Relaxed structures from a DFT study of As substituting for Si at the coincidence interface of Si-terminated CoSi2(111) with two sheets of graphene

They can include metastable forms and reference structures, such as a clean host or a free molecule. Learned potentials proposed many of the starting structures, and made any amorphous part.

A periodic cell (AsC84Co36Si71), relaxed in r2SCAN+rVV10 with the first 69 atoms held:
192
Lattice="5.6295 9.7506 0 -11.259 0 0 0 0 20.6422" pbc="T T T"
C -9.938 0.454 15.361
C -2.432 0.453 15.366
C -4.844 0.918 15.366
C -1.091 0.918 15.361
C -7.257 1.382 15.364
C -3.504 1.382 15.369
C -9.669 1.847 15.358
C -5.916 1.847 15.364
C -8.33 2.31 15.364
C -0.823 2.311 15.358
C -3.235 2.775 15.366
C 0.517 2.775 15.361
C -5.648 3.239 15.358
C -1.894 3.239 15.364
C -8.061 3.704 15.366
C -4.308 3.704 15.361
C -6.72 4.168 15.361
C 0.786 4.169 15.366
C -1.627 4.632 15.364
C 2.126 4.632 15.369
C -4.04 5.097 15.358
C -0.287 5.098 15.364
C -6.452 5.561 15.358
C -2.7 5.56 15.364
C -5.112 6.025 15.361
C 2.394 6.025 15.366
C -0.019 6.489 15.358
C 3.735 6.489 15.364
C -2.432 6.954 15.366
C 1.321 6.954 15.361
C -4.844 7.419 15.366
C -1.091 7.419 15.361
C -3.504 7.883 15.369
C 4.002 7.883 15.364
C -5.916 8.348 15.364
C 1.59 8.347 15.358
C -0.823 8.812 15.358
C 2.929 8.811 15.364
C -3.236 9.276 15.366
C 0.517 9.275 15.361
C -1.895 9.74 15.364
C 5.611 9.74 15.358
Si -9.134 0.296 18.769
Si -5.378 0.299 18.769
Si -1.629 0.3 18.769
Si -3.504 3.547 18.769
Si 0.252 3.55 18.769
Si -7.258 3.551 18.769
Si -5.378 6.8 18.769
Si -1.629 6.801 18.769
Si 2.125 6.797 18.769
Co -9.133 2.464 19.424
Co -5.382 2.466 19.424
Co -1.626 2.467 19.424
Co -7.255 5.717 19.424
Co -3.503 5.714 19.424
Co 0.248 5.716 19.424
Co -5.382 8.966 19.424
Co -1.626 8.968 19.424
Co 2.126 8.964 19.424
Si -7.257 1.382 20.189
Si -3.504 1.382 20.186
Si 0.249 1.382 20.189
Si -5.38 4.632 20.189
Si -1.627 4.632 20.189
Si 2.126 4.632 20.186
Si -3.504 7.883 20.186
Si 0.249 7.883 20.189
Si 4.002 7.883 20.189
Si -9.132 2.465 1.068
Si -5.384 2.465 1.068
Si -1.628 2.464 1.065
Si -7.258 5.715 1.069
Si -3.507 5.715 1.068
Si 0.25 5.716 1.068
Si -5.382 8.962 1.068
Si -1.628 8.965 1.067
Si 2.124 8.962 1.068
Co -7.258 1.382 1.846
Co -3.503 1.382 1.838
Co 0.247 1.382 1.839
Co -5.38 4.631 1.847
Co -1.628 4.63 1.839
Co 2.125 4.631 1.846
Co -3.505 7.881 1.844
Co 0.249 7.881 1.846
Co 4.002 7.882 1.847
Si -9.131 0.296 2.579
Si -5.385 0.296 2.579
Si -1.628 0.296 2.58
Si -7.257 3.549 2.584
Si -3.506 3.548 2.579
Si 0.25 3.549 2.579
Si -5.381 6.798 2.584
Si -1.628 6.802 2.58
Si 2.126 6.797 2.584
Si -3.559 1.345 4.113
Si 0.282 1.344 4.114
Si -7.269 1.37 4.148
Si -1.639 4.672 4.114
Si -3.515 7.87 4.147
Si 0.238 7.871 4.149
Si -5.39 4.619 4.152
Si 2.112 4.619 4.151
Si 3.99 7.873 4.152
Co -9.137 0.282 4.889
Co -5.399 0.283 4.888
Co -1.639 0.285 4.881
Co -7.269 3.534 4.887
Co -3.516 3.537 4.881
Co 0.238 3.537 4.88
Co -5.39 6.789 4.887
Co -1.639 6.796 4.889
Co 2.112 6.788 4.887
As -1.639 2.454 5.645
Si -9.143 2.453 5.665
Si -5.393 2.453 5.665
Si -7.268 5.704 5.659
Si -3.515 5.706 5.665
Si 0.238 5.706 5.665
Si -5.389 8.953 5.665
Si -1.638 8.954 5.674
Si 2.112 8.953 5.665
Si -1.639 0.24 7.226
Si -9.141 0.284 7.19
Si -5.396 0.284 7.19
Si -7.268 3.536 7.189
Si -3.554 3.558 7.226
Si 0.276 3.559 7.226
Si -5.393 6.786 7.189
Si -1.639 6.79 7.191
Si 2.115 6.786 7.189
Co -1.639 2.451 7.927
Co -7.268 5.702 7.943
Co -9.139 2.448 7.951
Co -5.398 2.449 7.952
Co -3.517 5.708 7.952
Co 0.238 5.709 7.952
Co -5.387 8.948 7.952
Co 2.107 8.948 7.952
Co -1.639 8.952 7.959
Si -7.27 1.364 8.614
Si -3.515 1.369 8.594
Si 0.236 1.369 8.595
Si -5.401 4.623 8.61
Si -1.64 4.617 8.601
Si 2.121 4.623 8.607
Si -3.512 7.871 8.605
Si 0.233 7.87 8.607
Si 3.989 7.859 8.617
C -6.25 0.415 12.003
C -2.497 0.416 12.003
C -8.664 0.88 12.002
C -4.91 0.88 12.004
C -7.323 1.345 11.998
C 0.183 1.345 12.008
C -9.735 1.809 12.007
C -2.229 1.809 12.004
C -4.643 2.273 12.005
C -0.889 2.273 12.006
C -7.054 2.738 12.003
C -3.302 2.738 12.002
C -5.714 3.201 12.008
C 1.792 3.201 12.005
C -8.127 3.666 12.004
C -0.62 3.665 12.001
C -3.034 4.131 12.001
C 0.719 4.13 12.003
C -5.446 4.595 12.009
C -1.693 4.595 11.996
C -7.859 5.06 12.006
C -4.105 5.059 12.007
C -6.519 5.524 12.008
C 0.987 5.523 12.005
C -1.425 5.988 12.002
C 2.328 5.988 12.004
C -3.837 6.452 12.005
C -0.085 6.451 12.008
C -6.25 6.916 12.002
C -2.497 6.916 12.004
C -4.91 7.38 12.004
C 2.595 7.381 12.002
C 0.183 7.845 12.009
C 3.936 7.845 11.998
C -2.229 8.31 12.006
C 1.524 8.309 12.008
C -4.643 8.773 12.005
C -0.889 8.774 12.009
C -3.302 9.238 12.004
C 4.205 9.239 12.002
C 1.792 9.702 12.005
C 5.545 9.702 12.007

A periodic cell (C84Co36Si72), relaxed in r2SCAN+rVV10 with the first 69 atoms held:
192
Lattice="5.6295 9.7506 0 -11.259 0 0 0 0 20.6422" pbc="T T T"
C -9.938 0.454 15.361
C -2.432 0.453 15.366
C -4.844 0.918 15.366
C -1.091 0.918 15.361
C -7.257 1.382 15.364
C -3.504 1.382 15.369
C -9.669 1.847 15.358
C -5.916 1.847 15.364
C -8.33 2.31 15.364
C -0.823 2.311 15.358
C -3.235 2.775 15.366
C 0.517 2.775 15.361
C -5.648 3.239 15.358
C -1.894 3.239 15.364
C -8.061 3.704 15.366
C -4.308 3.704 15.361
C -6.72 4.168 15.361
C 0.786 4.169 15.366
C -1.627 4.632 15.364
C 2.126 4.632 15.369
C -4.04 5.097 15.358
C -0.287 5.098 15.364
C -6.452 5.561 15.358
C -2.7 5.56 15.364
C -5.112 6.025 15.361
C 2.394 6.025 15.366
C -0.019 6.489 15.358
C 3.735 6.489 15.364
C -2.432 6.954 15.366
C 1.321 6.954 15.361
C -4.844 7.419 15.366
C -1.091 7.419 15.361
C -3.504 7.883 15.369
C 4.002 7.883 15.364
C -5.916 8.348 15.364
C 1.59 8.347 15.358
C -0.823 8.812 15.358
C 2.929 8.811 15.364
C -3.236 9.276 15.366
C 0.517 9.275 15.361
C -1.895 9.74 15.364
C 5.611 9.74 15.358
Si -9.134 0.296 18.769
Si -5.378 0.299 18.769
Si -1.629 0.3 18.769
Si -3.504 3.547 18.769
Si 0.252 3.55 18.769
Si -7.258 3.551 18.769
Si -5.378 6.8 18.769
Si -1.629 6.801 18.769
Si 2.125 6.797 18.769
Co -9.133 2.464 19.424
Co -5.382 2.466 19.424
Co -1.626 2.467 19.424
Co -7.255 5.717 19.424
Co -3.503 5.714 19.424
Co 0.248 5.716 19.424
Co -5.382 8.966 19.424
Co -1.626 8.968 19.424
Co 2.126 8.964 19.424
Si -7.257 1.382 20.189
Si -3.504 1.382 20.186
Si 0.249 1.382 20.189
Si -5.38 4.632 20.189
Si -1.627 4.632 20.189
Si 2.126 4.632 20.186
Si -3.504 7.883 20.186
Si 0.249 7.883 20.189
Si 4.002 7.883 20.189
Si -9.134 2.463 1.068
Si -5.382 2.464 1.068
Si -1.628 2.464 1.068
Si -7.257 5.714 1.068
Si -3.504 5.714 1.068
Si 0.248 5.714 1.068
Si -5.381 8.964 1.068
Si -1.628 8.964 1.068
Si 2.125 8.964 1.068
Co -7.257 1.381 1.845
Co -3.504 1.381 1.843
Co 0.249 1.381 1.845
Co -5.38 4.631 1.845
Co -1.627 4.631 1.845
Co 2.126 4.631 1.843
Co -3.504 7.881 1.843
Co 0.249 7.881 1.845
Co 4.002 7.881 1.845
Si -9.134 0.297 2.577
Si -5.38 0.298 2.577
Si -1.628 0.298 2.577
Si -7.257 3.548 2.577
Si -3.504 3.547 2.577
Si 0.249 3.548 2.577
Si -5.38 6.798 2.577
Si -1.628 6.798 2.577
Si 2.126 6.797 2.577
Si -7.269 1.369 4.146
Si -3.516 1.369 4.145
Si 0.237 1.369 4.146
Si -5.393 4.619 4.146
Si -1.64 4.619 4.146
Si 2.113 4.619 4.145
Si -3.516 7.869 4.145
Si 0.237 7.869 4.146
Si 3.99 7.869 4.146
Co -9.145 0.285 4.879
Co -5.393 0.286 4.879
Co -1.64 0.285 4.879
Co -7.269 3.535 4.879
Co -3.516 3.535 4.879
Co 0.237 3.536 4.879
Co -5.393 6.786 4.879
Co -1.64 6.786 4.879
Co 2.114 6.786 4.879
Si -9.145 2.453 5.652
Si -5.392 2.453 5.652
Si -1.639 2.452 5.652
Si -7.268 5.703 5.652
Si -3.516 5.703 5.652
Si 0.238 5.703 5.652
Si -5.392 8.953 5.652
Si -1.639 8.953 5.652
Si 2.114 8.953 5.652
Si -9.145 0.284 7.18
Si -5.393 0.285 7.18
Si -1.64 0.284 7.18
Si -7.269 3.534 7.181
Si -3.515 3.535 7.181
Si 0.237 3.535 7.181
Si -5.393 6.785 7.18
Si -1.64 6.784 7.181
Si 2.114 6.785 7.18
Co -9.146 2.45 7.936
Co -1.64 2.45 7.936
Co -5.393 2.45 7.936
Co -7.269 5.7 7.936
Co -3.517 5.7 7.936
Co 0.237 5.701 7.936
Co -5.393 8.951 7.936
Co -1.64 8.95 7.936
Co 2.113 8.95 7.935
Si -7.27 1.367 8.591
Si -3.517 1.367 8.583
Si 0.236 1.367 8.585
Si -5.394 4.617 8.585
Si -1.641 4.617 8.591
Si 2.113 4.617 8.583
Si -3.517 7.867 8.583
Si 0.236 7.867 8.585
Si 3.989 7.867 8.591
C -6.213 0.441 11.997
C -2.46 0.441 11.999
C -8.627 0.906 11.997
C -4.873 0.905 11.999
C -7.286 1.37 11.993
C 0.22 1.37 12.004
C -9.698 1.834 12.002
C -2.192 1.835 12
C -4.606 2.298 12
C -0.852 2.299 12.003
C -7.017 2.764 11.997
C -3.265 2.763 11.998
C -5.677 3.227 12.003
C 1.829 3.227 12
C -8.09 3.692 11.999
C -0.584 3.691 11.997
C -2.997 4.156 11.997
C 0.756 4.155 11.998
C -5.409 4.62 12.004
C -1.656 4.62 11.993
C -7.822 5.085 12
C -4.069 5.084 12.002
C -6.482 5.549 12.003
C 1.024 5.548 12
C -1.388 6.014 11.997
C 2.365 6.013 11.999
C -3.8 6.477 12
C -0.048 6.477 12.002
C -6.213 6.941 11.997
C -2.46 6.942 11.998
C -4.873 7.405 11.999
C 2.632 7.406 11.997
C 0.22 7.87 12.004
C 3.973 7.87 11.993
C -2.192 8.335 12
C 1.561 8.335 12.002
C -4.606 8.799 12
C -0.852 8.799 12.003
C -3.265 9.263 11.999
C 4.242 9.264 11.997
C 1.829 9.727 12
C 5.582 9.727 12.003

A slab (AsC84Co36Si71), relaxed in r2SCAN+rVV10 with the first 69 atoms held:
192
Lattice="5.6295 9.7506 0 -11.259 0 0 0 0 30.24" pbc="T T F"
C -9.938 0.454 9.83
C -2.432 0.453 9.834
C -4.844 0.918 9.834
C -1.091 0.918 9.83
C -7.257 1.382 9.833
C -3.504 1.382 9.837
C -9.669 1.847 9.827
C -5.916 1.847 9.832
C -8.33 2.31 9.832
C -0.823 2.311 9.827
C -3.235 2.775 9.834
C 0.517 2.775 9.83
C -5.648 3.239 9.827
C -1.894 3.239 9.832
C -8.061 3.704 9.834
C -4.308 3.704 9.83
C -6.72 4.168 9.83
C 0.786 4.169 9.834
C -1.627 4.632 9.833
C 2.126 4.632 9.837
C -4.04 5.097 9.827
C -0.287 5.098 9.832
C -6.452 5.561 9.827
C -2.7 5.56 9.832
C -5.112 6.025 9.83
C 2.394 6.025 9.834
C -0.019 6.489 9.827
C 3.735 6.489 9.832
C -2.432 6.954 9.834
C 1.321 6.954 9.83
C -4.844 7.419 9.834
C -1.091 7.419 9.83
C -3.504 7.883 9.837
C 4.002 7.883 9.833
C -5.916 8.348 9.832
C 1.59 8.347 9.827
C -0.823 8.812 9.827
C 2.929 8.811 9.832
C -3.236 9.276 9.834
C 0.517 9.275 9.83
C -1.895 9.74 9.832
C 5.611 9.74 9.827
Si -9.134 0.296 13.237
Si -5.378 0.299 13.237
Si -1.629 0.3 13.237
Si -3.504 3.547 13.237
Si 0.252 3.55 13.237
Si -7.258 3.551 13.237
Si -5.378 6.8 13.237
Si -1.629 6.801 13.237
Si 2.125 6.797 13.237
Co -9.133 2.464 13.892
Co -5.382 2.466 13.892
Co -1.626 2.467 13.892
Co -7.255 5.717 13.892
Co -3.503 5.714 13.892
Co 0.248 5.716 13.892
Co -5.382 8.966 13.892
Co -1.626 8.968 13.892
Co 2.126 8.964 13.892
Si -7.257 1.382 14.658
Si -3.504 1.382 14.655
Si 0.249 1.382 14.657
Si -5.38 4.632 14.657
Si -1.627 4.632 14.658
Si 2.126 4.632 14.655
Si -3.504 7.883 14.655
Si 0.249 7.883 14.657
Si 4.002 7.883 14.658
C -6.184 0.43 6.46
C -2.431 0.43 6.46
C -8.596 0.895 6.46
C -4.844 0.895 6.46
C -7.256 1.359 6.46
C 0.25 1.359 6.46
C -9.669 1.823 6.46
C -2.163 1.823 6.46
C -4.575 2.288 6.46
C -0.822 2.288 6.46
C -6.988 2.752 6.46
C -3.235 2.752 6.46
C -9.401 3.216 6.46
C -5.648 3.216 6.46
C -8.06 3.681 6.46
C -0.554 3.681 6.46
C -2.967 4.145 6.46
C 0.786 4.145 6.46
C -5.38 4.609 6.46
C -1.627 4.609 6.46
C -7.792 5.074 6.46
C -4.039 5.074 6.46
C -6.452 5.538 6.46
C 1.054 5.538 6.46
C -1.359 6.002 6.46
C 2.394 6.002 6.46
C -3.771 6.466 6.46
C -0.018 6.466 6.46
C -6.184 6.931 6.46
C -2.431 6.931 6.46
C -4.844 7.395 6.46
C 2.663 7.395 6.46
C 0.25 7.859 6.46
C 4.003 7.859 6.46
C -2.163 8.324 6.46
C 1.59 8.324 6.46
C -4.575 8.788 6.46
C -0.823 8.788 6.46
C -3.235 9.252 6.46
C 4.271 9.252 6.46
C -5.648 9.717 6.46
C 1.858 9.717 6.46
Si -9.135 2.464 16.178
Si -5.382 2.464 16.178
Si -1.628 2.465 16.179
Si -7.258 5.713 16.179
Si -3.504 5.713 16.178
Si 0.247 5.714 16.178
Si -5.381 8.965 16.179
Si -1.628 8.964 16.178
Si 2.123 8.964 16.179
Co -1.628 4.631 16.949
Co -7.257 1.381 16.951
Co -3.504 1.382 16.954
Co 0.248 1.382 16.955
Co -5.38 4.631 16.955
Co 2.124 4.63 16.954
Co -3.503 7.881 16.953
Co 0.247 7.88 16.955
Co 4.002 7.881 16.954
Si -9.133 0.298 17.69
Si -5.382 0.298 17.69
Si -1.628 0.298 17.689
Si -7.258 3.547 17.69
Si -3.502 3.548 17.696
Si 0.247 3.549 17.696
Si -5.381 6.798 17.688
Si -1.628 6.796 17.696
Si 2.125 6.798 17.688
Si -7.269 1.37 19.248
Si -1.64 4.62 19.242
Si -3.517 1.373 19.257
Si 0.237 1.373 19.257
Si -5.39 4.618 19.258
Si 2.111 4.618 19.256
Si -3.514 7.869 19.256
Si 0.233 7.869 19.257
Si 3.99 7.87 19.258
Co -9.144 0.288 19.99
Co -5.395 0.287 19.99
Co -1.64 0.29 19.989
Co -7.27 3.534 19.99
Co -3.511 3.539 20
Co 0.232 3.539 20
Co -5.389 6.785 19.988
Co -1.64 6.781 19.999
Co 2.11 6.785 19.988
Si -9.145 2.453 20.763
Si -5.393 2.453 20.763
Si -1.639 2.451 20.779
Si -7.269 5.705 20.76
Si -3.518 5.705 20.778
Si 0.239 5.705 20.778
Si -5.393 8.953 20.761
Si -1.64 8.955 20.763
Si 2.115 8.953 20.761
Si -9.145 0.286 22.29
Si -5.394 0.286 22.29
Si -1.64 0.302 22.291
Si -7.269 3.535 22.29
Si -3.523 3.531 22.282
Si 0.243 3.532 22.281
Si -5.379 6.777 22.291
Si -1.64 6.794 22.28
Si 2.098 6.778 22.29
Co -9.152 2.455 23.049
Co -5.388 2.454 23.05
Co -7.27 5.71 23.04
Co -5.401 8.947 23.041
Co -1.641 8.945 23.05
Co 2.12 8.948 23.041
Co -1.64 2.467 23.072
Co -3.504 5.694 23.07
Co 0.223 5.694 23.071
Si -7.271 1.368 23.702
Si -3.523 1.352 23.692
Si 0.242 1.351 23.692
Si -5.411 4.621 23.691
Si 2.129 4.622 23.691
Si -3.529 7.881 23.692
Si 0.247 7.881 23.692
Si 3.989 7.868 23.694
As -1.641 4.618 23.956

A slab (C84Co36Si72), relaxed in r2SCAN+rVV10 with the first 69 atoms held:
192
Lattice="5.6295 9.7506 0 -11.259 0 0 0 0 30.24" pbc="T T F"
C -9.938 0.454 9.83
C -2.432 0.453 9.834
C -4.844 0.918 9.834
C -1.091 0.918 9.83
C -7.257 1.382 9.833
C -3.504 1.382 9.837
C -9.669 1.847 9.827
C -5.916 1.847 9.832
C -8.33 2.31 9.832
C -0.823 2.311 9.827
C -3.235 2.775 9.834
C 0.517 2.775 9.83
C -5.648 3.239 9.827
C -1.894 3.239 9.832
C -8.061 3.704 9.834
C -4.308 3.704 9.83
C -6.72 4.168 9.83
C 0.786 4.169 9.834
C -1.627 4.632 9.833
C 2.126 4.632 9.837
C -4.04 5.097 9.827
C -0.287 5.098 9.832
C -6.452 5.561 9.827
C -2.7 5.56 9.832
C -5.112 6.025 9.83
C 2.394 6.025 9.834
C -0.019 6.489 9.827
C 3.735 6.489 9.832
C -2.432 6.954 9.834
C 1.321 6.954 9.83
C -4.844 7.419 9.834
C -1.091 7.419 9.83
C -3.504 7.883 9.837
C 4.002 7.883 9.833
C -5.916 8.348 9.832
C 1.59 8.347 9.827
C -0.823 8.812 9.827
C 2.929 8.811 9.832
C -3.236 9.276 9.834
C 0.517 9.275 9.83
C -1.895 9.74 9.832
C 5.611 9.74 9.827
Si -9.134 0.296 13.237
Si -5.378 0.299 13.237
Si -1.629 0.3 13.237
Si -3.504 3.547 13.237
Si 0.252 3.55 13.237
Si -7.258 3.551 13.237
Si -5.378 6.8 13.237
Si -1.629 6.801 13.237
Si 2.125 6.797 13.237
Co -9.133 2.464 13.892
Co -5.382 2.466 13.892
Co -1.626 2.467 13.892
Co -7.255 5.717 13.892
Co -3.503 5.714 13.892
Co 0.248 5.716 13.892
Co -5.382 8.966 13.892
Co -1.626 8.968 13.892
Co 2.126 8.964 13.892
Si -7.257 1.382 14.658
Si -3.504 1.382 14.655
Si 0.249 1.382 14.657
Si -5.38 4.632 14.657
Si -1.627 4.632 14.658
Si 2.126 4.632 14.655
Si -3.504 7.883 14.655
Si 0.249 7.883 14.657
Si 4.002 7.883 14.658
C -6.174 0.39 6.458
C -2.421 0.389 6.458
C -8.587 0.854 6.458
C -4.834 0.854 6.458
C -7.246 1.318 6.458
C 0.26 1.318 6.458
C -9.659 1.782 6.458
C -2.153 1.782 6.458
C -4.566 2.247 6.458
C -0.813 2.247 6.458
C -6.978 2.711 6.458
C -3.225 2.711 6.458
C -9.391 3.175 6.458
C -5.638 3.175 6.458
C -8.051 3.64 6.458
C -0.544 3.64 6.458
C -2.957 4.104 6.458
C 0.796 4.104 6.458
C -5.37 4.568 6.458
C -1.617 4.568 6.458
C -7.783 5.033 6.458
C -4.03 5.033 6.458
C -6.442 5.497 6.458
C 1.064 5.497 6.458
C -1.349 5.961 6.458
C 2.404 5.961 6.458
C -3.761 6.426 6.458
C -0.008 6.425 6.458
C -6.174 6.89 6.458
C -2.421 6.89 6.458
C -4.834 7.354 6.458
C 2.672 7.354 6.458
C 0.26 7.819 6.458
C 4.013 7.818 6.458
C -2.153 8.283 6.458
C 1.6 8.283 6.458
C -4.566 8.747 6.458
C -0.813 8.747 6.458
C -3.225 9.211 6.458
C 4.281 9.211 6.458
C -5.638 9.676 6.458
C 1.868 9.676 6.458
Si -9.135 2.464 16.178
Si -5.382 2.464 16.178
Si -1.628 2.464 16.178
Si -7.258 5.714 16.178
Si -3.505 5.714 16.178
Si 0.248 5.714 16.178
Si -5.382 8.964 16.178
Si -1.628 8.965 16.178
Si 2.125 8.964 16.178
Co -7.257 1.381 16.955
Co -3.504 1.381 16.953
Co 0.249 1.381 16.954
Co -5.381 4.631 16.954
Co -1.628 4.631 16.955
Co 2.125 4.631 16.953
Co -3.504 7.881 16.953
Co 0.249 7.881 16.954
Co 4.002 7.881 16.955
Si -9.134 0.297 17.687
Si -5.381 0.298 17.687
Si -1.628 0.298 17.687
Si -7.257 3.548 17.687
Si -3.504 3.548 17.687
Si 0.249 3.548 17.687
Si -5.381 6.798 17.687
Si -1.628 6.798 17.687
Si 2.125 6.798 17.687
Si -7.27 1.369 19.256
Si -3.517 1.369 19.255
Si 0.236 1.369 19.256
Si -5.394 4.62 19.256
Si -1.641 4.62 19.256
Si 2.112 4.62 19.255
Si -3.517 7.87 19.255
Si 0.236 7.87 19.256
Si 3.989 7.87 19.256
Co -9.147 0.286 19.988
Co -5.394 0.286 19.988
Co -1.641 0.286 19.988
Co -7.27 3.536 19.988
Co -3.517 3.536 19.988
Co 0.236 3.536 19.988
Co -5.394 6.786 19.988
Co -1.641 6.786 19.988
Co 2.112 6.786 19.988
Si -9.146 2.453 20.762
Si -5.393 2.453 20.762
Si -1.64 2.453 20.762
Si -7.27 5.704 20.762
Si -3.517 5.703 20.762
Si 0.236 5.703 20.762
Si -5.393 8.954 20.762
Si -1.64 8.954 20.762
Si 2.113 8.954 20.762
Si -9.147 0.285 22.29
Si -5.394 0.285 22.29
Si -1.641 0.285 22.29
Si -7.271 3.535 22.29
Si -3.518 3.535 22.29
Si 0.235 3.535 22.29
Si -5.394 6.785 22.29
Si -1.641 6.785 22.29
Si 2.112 6.785 22.29
Co -9.148 2.451 23.045
Co -5.395 2.451 23.045
Co -1.642 2.451 23.045
Co -7.271 5.701 23.045
Co -3.518 5.701 23.045
Co 0.235 5.701 23.045
Co -5.395 8.951 23.045
Co -1.642 8.951 23.045
Co 2.111 8.951 23.045
Si -7.272 1.368 23.7
Si -3.519 1.368 23.7
Si 0.235 1.367 23.7
Si -5.395 4.618 23.7
Si -1.642 4.618 23.7
Si 2.111 4.618 23.7
Si -3.518 7.868 23.7
Si 0.235 7.868 23.7
Si 3.987 7.868 23.7
